Relaxed structures from a DFT study of the gas-phase protolysis MoOCl4 + (CH3)2NNH2 → MoO(CH3N(CH3)NH)Cl3 + HCl

They can include metastable forms and fragments. Learned potentials proposed many of the starting structures.

A free molecule (2 C, 3 Cl, 7 H, 1 Mo, 2 N and 1 O atoms, singlet), relaxed in ωB97X-D3(BJ):
16
pbc="F F F"
Mo 1.108 -1.133 0.684
C -0.411 1.627 0.333
H 0.552 1.894 0.784
H -1.182 1.627 1.113
H -0.68 2.35 -0.454
N -0.325 0.28 -0.254
C -1.569 -0.136 -0.919
H -2.363 -0.235 -0.17
H -1.838 0.629 -1.665
H -1.408 -1.098 -1.412
N 0.822 -0.042 -0.925
H 1.443 0.725 -1.165
Cl 3.253 -0.913 -0.287
Cl -0.762 -2.499 0.789
Cl 2.148 -2.989 1.605
O 1.212 -0.088 1.941

The reactants' complex (2 C, 4 Cl, 8 H, 1 Mo, 2 N and 1 O atoms, singlet), relaxed in ωB97X-D3(BJ):
18
pbc="F F F"
Mo 0.961 0.996 0.97
Cl 2.339 1.765 2.606
Cl 0.713 -0.842 2.434
Cl 2.717 -0.246 -0.209
Cl 1.813 2.899 -0.208
O -0.46 1.759 1.326
C -1.821 -0.23 0.03
H -2.107 0.813 0.194
H -2 -0.793 0.956
H -2.391 -0.669 -0.803
N -0.376 -0.327 -0.254
C -0.026 -1.69 -0.695
H -0.639 -1.958 -1.569
H 1.043 -1.745 -0.916
H -0.245 -2.354 0.15
N 0.137 0.734 -1.009
H -0.537 1.413 -1.347
H 0.879 0.474 -1.656
